Relaxed point defects in ZnAsCaSr2GaO4 (P4/nmm)

Each is one defect in a periodic cell, named by the atoms that it adds and removes. Nearby atoms may have rearranged, and its site needn't be the most stable one. Unless it was free, the lattice is the bulk crystal's, which may come from another functional.

Ca in place of one O atom (As10Ca11Ga10O39Sr20Zn10, charge -2, atomic moments summing to 1 μB), loosely relaxed in r2SCAN:
100
Lattice="7.6882 -3.8441 0 3.8441 7.6882 0 0 0 20.947" pbc="T T T"
As 4.736 0.956 1.405
As 8.588 1.001 1.442
As 4.747 4.813 1.411
As 8.623 4.782 1.433
As 0.943 0.953 1.469
Ca 2.742 -1.215 3.043
Ca 2.699 3.099 3.01
Ca 6.772 2.957 3.113
Ca 10.628 2.956 3.145
Ca 6.855 -1.04 3.17
O 4.762 -1.215 4.138
O 4.656 3.078 4.114
Ca 4.67 0.942 4.27
O 6.848 1.027 4.392
O 8.703 2.974 4.452
O 2.814 4.91 4.467
O 4.833 6.586 4.534
O 6.874 -2.889 4.574
O 8.686 -0.86 4.668
O 6.703 4.705 4.696
Ga 1.282 0.948 4.846
Ga 8.651 1.064 4.909
Ga 4.735 4.738 4.898
Ga 8.694 4.798 4.893
Sr 6.864 -1.116 6.643
Sr 10.63 2.949 6.585
Sr 2.685 -1.192 6.687
Sr 6.853 2.939 6.727
Sr 2.702 3.075 6.727
O 0.999 0.889 6.809
O 8.824 1.17 6.799
O 4.68 4.746 6.812
O 8.732 4.816 6.795
Ga 4.654 0.916 6.879
O 6.23 0.902 7.874
Sr 8.33 0.968 9.184
O 10.636 2.891 9.209
O 2.826 -1.03 9.321
Sr 0.968 0.873 9.264
O 2.815 2.938 9.312
Sr 4.724 4.771 9.278
Sr 8.699 4.859 9.263
O 6.915 -1.307 9.388
O 6.816 3.24 9.364
Sr 4.558 0.994 9.579
Sr 6.687 -1.024 11.75
Sr 6.716 2.918 11.748
Sr 10.498 2.882 11.674
Sr 2.708 2.989 11.741
Sr 2.775 -1.051 11.763
O 8.586 0.984 11.806
O 4.727 4.805 11.834
O 1.006 0.917 11.857
O 4.858 0.924 11.918
O 8.642 4.805 11.856
O 2.81 2.894 14.141
O 10.521 2.874 14.123
O 2.841 -0.993 14.153
O 6.716 -0.979 14.151
O 6.687 2.911 14.151
Sr 0.926 0.937 14.334
Sr 4.761 0.96 14.337
Sr 8.579 0.981 14.34
Sr 4.736 4.792 14.338
Sr 8.618 4.803 14.342
Ga 2.837 -0.973 16.037
Ga 6.688 -0.969 16.031
Ga 2.827 2.882 16.028
Ga 6.676 2.89 16.036
Ga 10.523 2.881 16.018
O 6.682 -2.891 16.336
O 4.764 -0.965 16.336
O 2.834 0.955 16.325
O 6.678 0.962 16.322
O 4.75 2.883 16.333
O 8.602 2.882 16.335
O 2.829 4.805 16.329
O 4.755 6.719 16.331
O 8.602 -0.962 16.362
O 6.679 4.802 16.363
Ca 0.913 0.954 17.765
Ca 4.756 0.958 17.761
Ca 8.599 0.963 17.766
Ca 4.75 4.803 17.769
Ca 8.606 4.803 17.771
As 2.837 -0.96 19.196
As 6.678 -0.961 19.209
As 2.824 2.884 19.207
As 6.671 2.872 19.195
As 10.522 2.888 19.184
Zn 6.709 -2.887 20.814
Zn 4.756 -0.981 20.822
Zn 8.595 -0.955 20.837
Zn 2.818 0.957 20.797
Zn 6.679 0.96 20.811
Zn 4.749 2.886 20.809
Zn 8.604 2.903 20.794
Zn 2.814 4.822 20.798
Zn 6.686 4.799 20.798
Zn 4.754 6.726 20.801

Ca in place of one O atom (As10Ca11Ga10O39Sr20Zn10, charge -4), loosely relaxed in r2SCAN:
100
Lattice="7.6882 -3.8441 0 3.8441 7.6882 0 0 0 20.947" pbc="T T T"
Zn 2.98 0.944 0.007
Zn 4.741 7.111 0.121
Zn 8.615 -1.367 0.203
As 5.07 0.929 1.325
As 8.592 0.918 1.317
As 8.765 4.706 1.329
As 4.725 4.894 1.337
As 1.609 0.91 2.114
Ca 2.718 3.34 3.028
Ca 6.71 6.218 2.97
Ca 6.913 -1.113 3.156
Ca 6.752 2.84 3.178
Ca 10.772 2.985 3.167
O 4.815 -1.265 4.112
O 4.641 3.087 4.103
Ca 4.442 0.911 4.158
O 8.738 2.938 4.34
O 6.923 -2.921 4.641
O 8.639 -0.716 4.647
O 2.877 4.996 4.605
O 4.994 6.583 4.552
O 6.759 4.616 4.729
O 6.664 1.136 4.83
Ga 4.794 4.737 4.942
Ga 8.754 4.748 4.901
Ga 1.388 0.929 4.955
Ga 8.62 1.133 5.023
Sr 10.718 2.949 6.624
Sr 2.802 -1.166 6.666
Sr 6.891 -1.138 6.65
Ga 4.916 1 6.74
Sr 2.753 3.085 6.694
Sr 6.918 3.016 6.847
O 4.753 4.828 6.848
O 8.791 4.771 6.802
O 0.987 0.896 6.938
O 8.941 1.251 6.875
O 6.417 0.897 7.873
Sr 8.4 0.941 9.2
O 2.876 -0.954 9.273
Sr 0.941 0.877 9.32
O 2.785 2.911 9.289
O 10.628 2.884 9.271
Sr 4.709 4.758 9.261
Sr 8.718 4.863 9.273
O 6.869 -1.321 9.445
Sr 4.566 0.963 9.431
O 6.795 3.312 9.391
Sr 2.76 -1.035 11.735
Sr 2.715 2.925 11.732
Sr 6.68 2.919 11.733
Sr 10.469 2.871 11.707
Sr 6.658 -0.999 11.774
O 4.778 0.96 11.828
O 8.55 0.979 11.809
O 4.683 4.81 11.812
O 0.95 0.923 11.876
O 8.605 4.828 11.856
O 2.74 -0.988 14.1
O 2.782 2.886 14.108
O 6.576 2.92 14.118
O 10.475 2.865 14.128
O 6.636 -0.964 14.164
Sr 4.705 0.952 14.326
Sr 4.674 4.803 14.334
Sr 0.841 0.949 14.36
Sr 8.519 0.969 14.352
Sr 8.561 4.807 14.354
Ga 2.75 -0.968 15.989
Ga 2.766 2.873 16.002
Ga 6.593 2.897 16.018
Ga 10.454 2.875 16.048
Ga 6.604 -0.959 16.086
O 4.648 -0.967 16.232
O 8.514 2.881 16.236
O 6.609 -2.895 16.287
O 8.553 -0.959 16.288
O 2.754 0.955 16.286
O 6.596 0.983 16.26
O 4.671 2.882 16.32
O 2.766 4.788 16.289
O 6.59 4.809 16.324
O 4.697 6.721 16.312
Ca 8.528 0.956 17.727
Ca 8.522 4.806 17.744
Ca 0.855 0.959 17.817
Ca 4.643 0.953 17.751
Ca 4.678 4.801 17.777
As 6.577 -0.94 18.928
As 10.445 2.845 19.034
As 6.61 2.906 19.131
As 2.727 -0.929 19.275
As 2.722 2.821 19.272
Zn 6.781 -2.846 20.522
Zn 6.811 0.849 20.574
Zn 4.809 -1.013 20.733
Zn 8.591 2.866 20.674
Zn 2.826 4.836 20.698
Zn 4.757 2.889 20.795
Zn 6.69 4.808 20.797

Ca in place of one O atom (As10Ca11Ga10O39Sr20Zn10, charge +3, atomic moments summing to 0.6 μB), loosely relaxed in r2SCAN:
100
Lattice="7.6882 -3.8441 0 3.8441 7.6882 0 0 0 20.947" pbc="T T T"
As 4.805 4.806 1.414
As 8.603 1.048 1.547
As 8.696 4.72 1.55
As 0.987 0.953 1.591
As 4.781 0.974 1.591
Ca 2.898 3.435 2.792
Ca 6.706 6.173 2.799
Ca 6.725 -0.96 2.948
Ca 6.731 2.737 3.133
Ca 10.573 3.027 3.135
Ca 2.884 0.961 3.742
O 4.542 2.6 4.544
O 6.647 4.648 4.519
O 2.961 4.957 4.516
O 5.07 7.015 4.544
O 6.564 -2.66 4.554
O 4.37 -0.744 4.562
O 6.89 0.739 4.555
O 1.397 2.662 4.564
O 8.651 2.882 4.705
Ga 4.802 4.787 4.936
Ga 8.744 0.943 4.984
Ga 8.555 4.821 4.984
Ga 5.14 0.894 5.171
Ga 0.624 1.028 5.17
Sr 2.819 -0.986 6.778
Sr 10.496 2.832 6.826
Sr 2.943 2.9 6.786
Sr 6.806 2.929 6.831
O 4.804 4.799 6.804
O 8.727 0.86 6.858
O 8.572 4.904 6.858
Sr 6.726 -0.961 6.964
O 0.693 0.937 6.995
O 5.076 0.987 6.995
O 2.86 -0.938 9.231
O 10.527 2.825 9.231
O 2.906 2.859 9.235
O 6.773 2.938 9.238
O 6.726 -0.959 9.312
Sr 0.979 0.947 9.408
Sr 8.664 0.947 9.378
Sr 4.783 0.972 9.4
Sr 4.807 4.806 9.356
Sr 8.637 4.817 9.381
Sr 2.879 -0.966 11.796
Sr 6.731 -0.966 11.809
O 0.961 0.947 11.827
O 4.812 0.973 11.821
O 8.657 0.961 11.807
Sr 2.883 2.885 11.8
Sr 6.739 2.888 11.792
Sr 10.561 2.887 11.786
O 4.802 4.805 11.789
O 8.64 4.81 11.808
O 2.882 -0.966 14.157
O 6.727 -0.96 14.165
O 2.884 2.89 14.158
O 6.73 2.887 14.158
O 10.57 2.88 14.156
Sr 0.96 0.963 14.359
Sr 4.805 0.963 14.359
Sr 8.649 0.96 14.36
Sr 4.806 4.805 14.36
Sr 8.651 4.807 14.359
Ga 2.883 -0.96 16.035
Ga 6.728 -0.96 16.039
Ga 2.884 2.884 16.036
Ga 6.729 2.885 16.037
Ga 10.571 2.883 16.035
O 6.728 -2.881 16.385
O 4.806 -0.96 16.387
O 8.649 -0.96 16.388
O 2.883 0.962 16.375
O 6.727 0.961 16.385
O 4.805 2.884 16.384
O 8.65 2.884 16.386
O 2.883 4.806 16.383
O 6.728 4.807 16.383
O 4.806 6.729 16.383
Ca 0.965 0.965 17.758
Ca 4.801 0.958 17.759
Ca 8.648 0.958 17.759
Ca 4.806 4.806 17.76
Ca 8.652 4.81 17.759
As 2.914 -0.952 19.311
As 2.852 2.877 19.31
As 6.716 2.864 19.283
As 10.584 2.905 19.283
As 6.727 -0.96 19.361
Zn 4.79 2.846 20.825
Zn 8.65 2.885 20.808
Zn 2.84 4.832 20.805
Zn 6.772 4.781 20.806
Zn 4.821 6.768 20.827
Zn 6.758 -2.891 20.879
Zn 4.802 -0.97 20.93
Zn 8.652 -0.949 20.927
Zn 2.883 0.963 20.879
Zn 6.696 0.972 20.877

Ca in place of one O atom (As10Ca11Ga10O39Sr20Zn10, charge -1, atomic moments summing to 0.5 μB), loosely relaxed in r2SCAN:
100
Lattice="7.6882 -3.8441 0 3.8441 7.6882 0 0 0 20.947" pbc="T T T"
As 4.746 0.951 1.403
As 4.717 4.785 1.439
As 0.923 0.947 1.513
As 8.521 1.01 1.484
As 8.597 4.765 1.468
Ca 2.721 -1.256 2.99
Ca 2.634 3.158 3.015
Ca 10.589 2.946 3.146
Ca 6.787 -1.042 3.191
Ca 6.685 2.919 3.181
O 4.701 -1.193 4.203
Ca 4.515 0.936 4.158
O 4.556 3.049 4.22
O 8.637 2.949 4.452
O 2.78 4.94 4.516
O 4.84 6.608 4.515
O 6.848 -2.895 4.593
O 8.605 -0.81 4.645
O 6.675 4.683 4.695
Ga 1.284 0.938 4.812
O 6.649 1.06 4.751
Ga 4.715 4.76 4.9
Ga 8.686 4.787 4.887
Ga 8.58 1.081 4.983
Sr 2.725 -1.179 6.634
Sr 10.657 2.933 6.595
Sr 6.928 -1.192 6.663
Ga 4.883 0.942 6.744
Sr 2.734 3.099 6.651
O 1.078 0.896 6.795
O 8.882 1.181 6.848
Sr 6.915 3.023 6.772
O 4.71 4.786 6.816
O 8.745 4.819 6.792
O 6.311 0.889 7.838
O 2.948 -0.932 9.223
Sr 8.371 0.957 9.199
O 2.904 2.874 9.229
O 10.687 2.896 9.204
Sr 0.995 0.872 9.27
O 6.845 3.259 9.335
Sr 4.733 4.752 9.269
Sr 8.732 4.872 9.269
O 6.95 -1.31 9.365
Sr 4.568 0.999 9.524
Sr 2.797 -1.04 11.741
Sr 6.716 -1.013 11.745
Sr 6.723 2.927 11.728
Sr 10.515 2.871 11.68
Sr 2.736 2.961 11.718
O 1.027 0.918 11.83
O 8.616 0.972 11.783
O 4.754 4.818 11.808
O 8.655 4.821 11.829
O 4.869 0.94 11.852
O 2.851 -0.985 14.129
O 6.712 -0.975 14.142
O 2.831 2.89 14.12
O 6.686 2.898 14.137
O 10.527 2.874 14.111
Sr 0.935 0.939 14.322
Sr 4.771 0.956 14.318
Sr 8.588 0.972 14.333
Sr 4.75 4.794 14.331
Sr 8.623 4.805 14.335
Ga 2.843 -0.973 16.019
Ga 6.69 -0.97 16.026
Ga 2.832 2.878 16.01
Ga 6.677 2.885 16.025
Ga 10.526 2.878 16.003
O 6.684 -2.893 16.334
O 4.765 -0.969 16.336
O 2.836 0.953 16.32
O 6.68 0.959 16.326
O 4.751 2.879 16.333
O 8.605 2.879 16.328
O 2.832 4.802 16.322
O 6.68 4.801 16.348
O 4.76 6.719 16.324
O 8.608 -0.966 16.35
Ca 0.915 0.95 17.758
Ca 4.753 0.954 17.753
Ca 8.601 0.959 17.757
Ca 4.748 4.803 17.759
Ca 8.606 4.798 17.762
As 2.829 -0.967 19.226
As 6.676 -0.984 19.23
As 2.802 2.886 19.24
As 6.662 2.878 19.199
As 10.514 2.879 19.221
Zn 4.753 -1.002 20.841
Zn 2.796 0.955 20.821
Zn 6.668 0.954 20.787
Zn 4.738 2.883 20.807
Zn 8.578 2.898 20.81
Zn 2.775 4.816 20.832
Zn 6.667 4.79 20.813
Zn 4.742 6.717 20.828
Zn 6.697 -2.899 20.854
Zn 8.572 -0.962 20.882

Ca in place of one O atom (As10Ca11Ga10O39Sr20Zn10, charge -3, atomic moments summing to 0.5 μB), loosely relaxed in r2SCAN:
100
Lattice="7.6882 -3.8441 0 3.8441 7.6882 0 0 0 20.947" pbc="T T T"
Zn 2.972 0.934 0.005
Zn 4.739 7.071 0.125
Zn 8.616 -1.355 0.215
As 5.092 0.922 1.296
As 8.567 0.929 1.345
As 8.755 4.697 1.359
As 4.715 4.859 1.372
As 1.621 0.899 2.129
Ca 2.658 3.373 3.048
Ca 6.689 6.177 2.955
Ca 6.86 -1.158 3.094
Ca 6.692 2.829 3.211
Ca 10.739 2.966 3.169
Ca 4.293 0.914 4.009
O 4.774 -1.225 4.182
O 4.569 3.061 4.189
O 8.684 2.924 4.385
O 6.879 -2.932 4.643
O 8.539 -0.674 4.641
O 4.978 6.59 4.586
O 6.736 4.613 4.734
O 2.852 5.001 4.656
Ga 1.349 0.929 4.919
Ga 8.736 4.755 4.901
O 6.546 1.19 4.991
Ga 4.779 4.741 4.957
Ga 8.572 1.144 5.066
Ga 5.057 1.026 6.516
Sr 2.814 -1.117 6.641
Sr 10.72 2.933 6.637
Sr 6.921 -1.192 6.655
Sr 2.765 3.077 6.659
O 8.779 4.827 6.811
O 0.99 0.897 6.924
O 8.928 1.234 6.906
Sr 6.951 3.087 6.877
O 4.788 4.787 6.866
O 6.342 0.898 7.836
O 2.935 -0.939 9.223
Sr 8.361 0.923 9.21
O 2.869 2.896 9.245
Sr 0.957 0.875 9.322
O 10.66 2.902 9.255
Sr 4.718 4.788 9.286
Sr 8.736 4.869 9.307
O 6.909 -1.3 9.406
Sr 4.563 0.987 9.389
O 6.818 3.29 9.375
Sr 2.783 -1.019 11.734
Sr 2.726 2.932 11.73
Sr 6.676 2.919 11.74
Sr 10.483 2.862 11.714
Sr 6.668 -0.991 11.77
O 4.789 0.948 11.794
O 8.568 0.974 11.785
O 4.707 4.814 11.801
O 8.625 4.827 11.842
O 0.979 0.934 11.855
O 2.752 -0.987 14.09
O 2.802 2.886 14.096
O 6.592 2.915 14.117
O 10.487 2.865 14.122
O 6.646 -0.966 14.158
Sr 4.72 0.951 14.324
Sr 4.689 4.804 14.333
Sr 0.853 0.951 14.358
Sr 8.53 0.967 14.354
Sr 8.573 4.805 14.359
Ga 2.761 -0.969 15.98
Ga 2.779 2.873 15.989
Ga 6.606 2.895 16.017
Ga 10.468 2.873 16.039
Ga 6.614 -0.96 16.082
O 4.658 -0.967 16.23
O 8.53 2.878 16.249
O 6.622 -2.899 16.29
O 8.566 -0.959 16.282
O 2.764 0.954 16.285
O 6.608 0.982 16.263
O 4.682 2.881 16.324
O 2.778 4.789 16.293
O 6.603 4.807 16.321
O 4.708 6.718 16.315
Ca 4.653 0.951 17.748
Ca 8.544 0.954 17.727
Ca 8.536 4.802 17.743
Ca 0.866 0.956 17.807
Ca 4.687 4.799 17.775
As 6.586 -0.951 18.928
As 10.467 2.839 19.082
As 6.626 2.914 19.142
As 2.732 -0.938 19.292
As 2.719 2.82 19.291
Zn 6.829 0.846 20.547
Zn 6.792 -2.836 20.556
Zn 4.815 -1.03 20.725
Zn 8.597 2.868 20.691
Zn 2.813 4.819 20.73
Zn 4.757 2.885 20.777
Zn 6.684 4.803 20.809

Ca in place of one As atom (As9Ca11Ga10O40Sr20Zn10, charge +1, atomic moments summing to 1.1 μB), loosely relaxed in r2SCAN:
100
Lattice="7.6882 -3.8441 0 3.8441 7.6882 0 0 0 20.947" pbc="T T T"
Zn 6.677 0.952 0
Zn 2.845 4.833 0.005
Zn 8.655 -1.128 0.14
As 4.517 0.998 1.537
As 8.587 0.937 1.625
As 8.88 4.808 1.56
As 4.852 5.058 1.568
Ca 1.396 0.419 2.114
Ca 6.677 2.876 3.191
Ca 2.9 3.081 3.239
Ca 3.228 -1.24 3.299
Ca 6.757 -0.952 3.259
Ca 10.38 2.821 3.283
O 2.899 0.943 4.314
O 4.873 6.727 4.288
O 6.661 0.987 4.595
O 4.762 2.957 4.616
O 6.695 -2.952 4.715
O 8.65 -0.894 4.736
O 8.564 2.869 4.653
O 6.761 4.763 4.706
O 2.855 4.885 4.717
O 4.867 -0.991 4.761
Ga 0.968 0.966 4.908
Ga 4.755 1 4.93
Ga 4.808 4.881 4.947
Ga 8.583 0.995 5.042
Ga 8.668 4.754 5.098
Sr 2.905 -0.953 6.731
Sr 6.709 -0.949 6.68
Sr 2.863 2.936 6.678
Sr 6.67 2.904 6.691
Sr 10.558 2.888 6.743
O 1.053 0.885 6.792
O 4.692 1.028 6.819
O 4.807 4.937 6.835
O 8.568 1.014 6.913
O 8.64 4.768 6.954
O 6.723 -0.956 9.184
O 2.887 -0.944 9.206
O 2.862 2.914 9.178
O 6.671 2.895 9.208
O 10.577 2.9 9.215
Sr 0.962 0.972 9.26
Sr 4.786 0.984 9.267
Sr 8.625 0.971 9.3
Sr 4.798 4.82 9.282
Sr 8.639 4.812 9.323
Sr 6.723 -0.957 11.719
Sr 2.876 -0.945 11.725
O 0.961 0.967 11.75
Sr 2.875 2.888 11.713
Sr 6.706 2.888 11.727
Sr 10.573 2.888 11.728
O 4.793 0.962 11.756
O 8.642 0.962 11.776
O 4.796 4.814 11.768
O 8.643 4.811 11.791
O 6.735 -0.961 14.106
O 2.866 -0.946 14.127
O 2.884 2.864 14.109
O 6.714 2.868 14.103
O 10.58 2.886 14.122
Sr 0.958 0.957 14.313
Sr 4.796 0.956 14.309
Sr 8.649 0.961 14.309
Sr 4.804 4.808 14.315
Sr 8.644 4.804 14.314
Ga 2.883 -0.964 16.02
Ga 6.727 -0.961 15.989
Ga 2.882 2.876 15.995
Ga 6.723 2.876 15.982
Ga 10.569 2.875 16.01
O 6.732 -2.885 16.339
O 4.813 -0.962 16.315
O 8.645 -0.969 16.336
O 6.725 0.961 16.34
O 4.805 2.873 16.349
O 8.643 2.873 16.331
O 2.882 4.793 16.314
O 6.727 4.789 16.313
O 2.88 0.963 16.364
O 4.801 6.725 16.361
Ca 8.633 0.943 17.744
Ca 4.815 0.962 17.75
Ca 4.802 4.792 17.737
Ca 8.672 4.786 17.732
Ca 0.953 0.967 17.752
As 2.989 -1.062 19.156
As 10.493 2.836 19.247
As 6.762 -0.93 19.33
As 2.852 2.958 19.324
As 6.708 2.884 19.387
Zn 2.812 0.918 20.577
Zn 4.835 6.792 20.559
Zn 6.945 -2.895 20.838
Zn 4.834 -0.964 20.874
Zn 8.662 2.884 20.932
Zn 4.764 2.958 20.927
Zn 6.785 4.829 20.925

Ca in place of one As atom (As9Ca11Ga10O40Sr20Zn10, charge -1), relaxed in r2SCAN:
100
Lattice="7.6882 -3.8441 0 3.8441 7.6882 0 0 0 20.947" pbc="T T T"
Zn 6.871 -2.935 0.539
As 8.6 0.658 1.51
As 4.563 0.99 1.509
As 4.729 5.143 1.463
As 8.451 4.728 1.582
Ca 1.632 0.565 2.005
Ca 6.643 2.842 3.178
Ca 6.731 -1.052 3.282
Ca 10.472 2.929 3.251
Ca 2.875 3.099 3.318
Ca 3.13 -1.247 3.38
O 2.984 0.945 4.346
O 4.896 6.638 4.447
O 6.644 0.968 4.602
O 8.552 2.857 4.554
O 4.749 2.954 4.647
Ga 0.921 1 4.716
O 2.849 4.911 4.735
O 6.599 -2.965 4.846
O 4.824 -1.024 4.812
O 6.732 4.711 4.751
O 8.634 -0.804 4.862
Ga 4.775 0.973 4.956
Ga 4.785 4.837 5.012
Ga 8.583 1.047 5.061
Ga 8.601 4.718 5.133
Sr 6.725 -0.983 6.642
Sr 2.847 -0.923 6.686
O 1.045 0.913 6.739
Sr 2.821 2.894 6.658
Sr 6.649 2.898 6.725
Sr 10.588 2.91 6.706
O 4.703 1.024 6.857
O 8.554 1.123 6.945
O 4.779 4.879 6.904
O 8.543 4.709 6.997
O 6.724 -0.967 9.201
O 2.871 -0.922 9.225
Sr 0.959 0.97 9.229
O 2.836 2.908 9.207
O 10.592 2.918 9.243
Sr 4.792 0.971 9.267
Sr 8.63 0.984 9.292
O 6.647 2.886 9.257
Sr 4.796 4.82 9.294
Sr 8.637 4.823 9.32
Sr 6.741 -0.952 11.726
Sr 2.877 -0.938 11.733
Sr 2.874 2.891 11.73
Sr 6.715 2.888 11.736
Sr 10.59 2.902 11.739
O 0.976 0.979 11.753
O 4.796 0.965 11.772
O 8.661 0.972 11.78
O 4.803 4.815 11.789
O 8.661 4.825 11.802
O 2.881 -0.94 14.126
O 6.784 -0.943 14.105
O 2.888 2.878 14.123
O 6.767 2.869 14.096
O 10.598 2.901 14.116
Sr 0.987 0.968 14.348
Sr 4.817 0.967 14.34
Sr 8.679 0.964 14.334
Sr 4.823 4.817 14.338
Sr 8.67 4.821 14.335
Ga 2.913 -0.954 16.037
Ga 6.759 -0.95 16.003
Ga 2.912 2.892 16.033
Ga 6.761 2.884 15.982
Ga 10.591 2.891 16.013
O 6.761 -2.875 16.298
O 8.669 -0.953 16.346
O 4.848 -0.948 16.254
O 2.909 0.972 16.326
O 6.764 0.971 16.33
O 4.849 2.888 16.271
O 8.672 2.882 16.318
O 2.908 4.817 16.286
O 6.758 4.798 16.278
O 4.823 6.74 16.332
Ca 4.841 4.817 17.731
Ca 8.706 4.798 17.745
Ca 0.974 0.979 17.779
Ca 4.856 0.975 17.756
Ca 8.661 0.959 17.786
As 3.016 -1.046 19.061
As 2.985 2.991 19.128
As 6.704 -1.031 19.312
As 6.74 2.865 19.344
As 10.492 2.945 19.273
Zn 2.847 0.959 20.459
Zn 4.827 6.937 20.513
Zn 8.64 -1.302 20.789
Zn 2.82 4.813 20.826
Zn 6.636 4.855 20.823
Zn 4.796 -1.041 20.876
Zn 6.674 0.891 20.887
Zn 8.653 2.84 20.939
Zn 4.765 2.945 20.882

Ca in place of one As atom (As9Ca11Ga10O40Sr20Zn10, charge -3), loosely relaxed in r2SCAN:
100
Lattice="7.6882 -3.8441 0 3.8441 7.6882 0 0 0 20.947" pbc="T T T"
Zn 4.748 6.996 0.547
Zn 6.927 -2.821 0.628
As 8.651 0.719 1.517
As 4.641 0.858 1.451
As 4.767 4.7 1.531
As 8.452 4.772 1.551
Ca 1.663 1.583 1.983
Ca 6.72 2.817 3.099
Ca 2.845 -1.092 3.181
Ca 6.583 -0.996 3.189
Ca 10.598 2.971 3.198
Ca 3.124 3.249 3.382
O 2.985 1.075 4.335
O 8.685 -0.812 4.512
Ga 0.921 0.945 4.642
O 6.646 0.934 4.613
O 8.6 2.849 4.616
O 6.72 4.731 4.596
O 4.71 -0.979 4.708
O 6.555 -2.887 4.806
O 4.845 2.933 4.774
O 2.93 4.913 4.827
O 4.891 6.641 4.843
Ga 4.767 0.957 4.937
Ga 8.611 1.001 4.959
Ga 8.547 4.776 5.027
Ga 4.869 4.806 5.124
Sr 6.73 -0.993 6.576
Sr 2.818 2.867 6.63
Sr 10.594 2.937 6.604
Sr 2.861 -0.908 6.659
O 1.011 1.048 6.73
Sr 6.693 2.838 6.671
O 8.562 0.948 6.873
O 4.71 0.957 6.858
O 8.493 4.753 6.929
O 4.886 4.746 6.997
O 6.717 -0.989 9.2
O 2.859 -0.924 9.238
Sr 0.943 0.962 9.196
Sr 4.815 0.952 9.246
Sr 8.634 0.959 9.243
O 6.717 2.837 9.24
O 2.843 2.877 9.217
O 10.569 2.899 9.203
Sr 4.785 4.805 9.311
Sr 8.648 4.822 9.265
Sr 6.74 -0.98 11.742
Sr 2.871 -0.947 11.748
O 0.974 0.971 11.724
O 8.66 0.954 11.745
Sr 2.872 2.878 11.745
Sr 6.723 2.861 11.726
Sr 10.59 2.906 11.727
O 4.8 0.942 11.757
O 4.804 4.796 11.787
O 8.654 4.808 11.758
O 2.866 -0.967 14.116
O 6.797 -0.974 14.112
O 2.882 2.87 14.12
O 6.777 2.892 14.07
O 10.58 2.886 14.085
Sr 4.815 0.947 14.365
Sr 8.665 0.935 14.365
Sr 0.983 0.963 14.381
Sr 4.823 4.803 14.361
Sr 8.677 4.823 14.356
Ga 6.756 2.882 15.974
Ga 10.588 2.877 15.993
Ga 2.908 -0.982 16.059
Ga 6.756 -0.957 16.06
Ga 2.904 2.882 16.056
O 4.838 -0.969 16.181
O 6.757 0.988 16.231
O 4.838 2.884 16.246
O 6.759 -2.907 16.282
O 8.673 -0.964 16.327
O 2.898 0.948 16.284
O 8.674 2.875 16.31
O 2.897 4.818 16.265
O 6.753 4.775 16.264
O 4.813 6.712 16.292
Ca 0.958 0.916 17.831
Ca 4.826 0.964 17.756
Ca 8.678 0.98 17.819
Ca 4.81 4.814 17.782
Ca 8.714 4.75 17.797
As 2.951 -1.091 19.027
As 6.665 -0.934 19.045
As 2.957 2.899 19.096
As 6.734 2.857 19.327
As 10.66 2.942 19.438
Zn 8.535 -1.237 20.524
Zn 2.665 0.76 20.522
Zn 4.833 -1.079 20.732
Zn 4.729 2.775 20.85
Zn 2.879 4.756 20.826
Zn 6.589 4.873 20.799
Zn 6.721 0.865 20.862
Zn 8.693 2.876 20.916

Ca in place of one As atom (As9Ca11Ga10O40Sr20Zn10, charge +2, atomic moments summing to 0.5 μB), relaxed in r2SCAN:
100
Lattice="7.6882 -3.8441 0 3.8441 7.6882 0 0 0 20.947" pbc="T T T"
Zn 6.67 0.958 0.005
Zn 4.761 2.946 0.007
Zn 2.856 4.842 0.02
Zn 8.623 -1.113 0.127
As 8.586 0.925 1.634
As 4.531 1 1.592
As 8.822 4.797 1.594
As 4.841 5.075 1.617
Ca 1.242 0.561 2.246
Ca 6.659 -0.859 3.165
Ca 10.36 2.748 3.233
Ca 6.701 2.883 3.181
Ca 2.983 3.092 3.189
Ca 3.164 -1.224 3.257
O 2.83 0.95 4.308
O 4.844 6.775 4.34
O 6.783 -2.919 4.449
O 8.65 -0.993 4.483
O 6.676 0.98 4.602
O 4.789 2.934 4.616
O 4.852 -0.98 4.704
O 8.604 2.856 4.665
O 2.869 4.838 4.695
O 6.77 4.769 4.693
Ga 4.74 0.992 4.915
Ga 4.825 4.877 4.942
Ga 8.598 0.92 4.972
Ga 0.971 0.96 5.018
Ga 8.726 4.763 4.999
Sr 2.926 -0.984 6.741
Sr 6.691 -0.932 6.703
Sr 10.548 2.846 6.742
Sr 2.898 2.933 6.708
Sr 6.707 2.887 6.651
O 1.003 0.927 6.844
O 8.6 0.886 6.843
O 4.685 0.997 6.796
O 4.816 4.921 6.82
O 8.758 4.782 6.863
O 2.899 -0.97 9.186
O 6.715 -0.948 9.172
O 2.89 2.904 9.172
O 6.71 2.885 9.159
O 10.569 2.873 9.189
Sr 0.963 0.973 9.286
Sr 4.792 0.979 9.273
Sr 8.631 0.96 9.291
Sr 4.814 4.81 9.285
Sr 8.654 4.795 9.301
Sr 2.891 -0.956 11.728
Sr 6.722 -0.956 11.72
Sr 2.883 2.889 11.722
Sr 6.723 2.888 11.721
Sr 10.564 2.879 11.727
O 0.961 0.96 11.751
O 4.802 0.966 11.751
O 8.645 0.959 11.762
O 4.806 4.812 11.76
O 8.652 4.808 11.77
O 6.734 -0.953 14.113
O 2.873 -0.947 14.13
O 2.884 2.876 14.121
O 6.723 2.873 14.11
O 10.575 2.881 14.125
Sr 0.961 0.96 14.31
Sr 4.798 0.963 14.312
Sr 8.65 0.962 14.311
Sr 4.809 4.809 14.315
Sr 8.648 4.806 14.313
Ga 2.884 -0.96 16.019
Ga 6.727 -0.955 15.995
Ga 2.882 2.883 16.005
Ga 6.725 2.881 15.99
Ga 10.569 2.878 16.01
O 6.73 -2.881 16.347
O 4.812 -0.956 16.337
O 6.728 4.796 16.337
O 8.645 -0.962 16.358
O 2.879 0.968 16.379
O 6.726 0.967 16.363
O 4.805 2.881 16.365
O 8.645 2.879 16.358
O 2.882 4.8 16.351
O 4.802 6.729 16.373
Ca 0.952 0.969 17.748
Ca 4.802 4.803 17.745
Ca 8.666 4.797 17.737
Ca 4.808 0.968 17.755
Ca 8.638 0.952 17.752
As 2.963 -1.036 19.213
As 10.511 2.865 19.306
As 6.744 -0.932 19.356
As 2.849 2.945 19.376
As 6.696 2.893 19.411
Zn 2.779 0.919 20.69
Zn 4.835 6.84 20.67
Zn 6.884 -2.871 20.891
Zn 4.81 -0.959 20.894
Zn 8.646 2.879 20.94
Zn 6.755 4.834 20.944
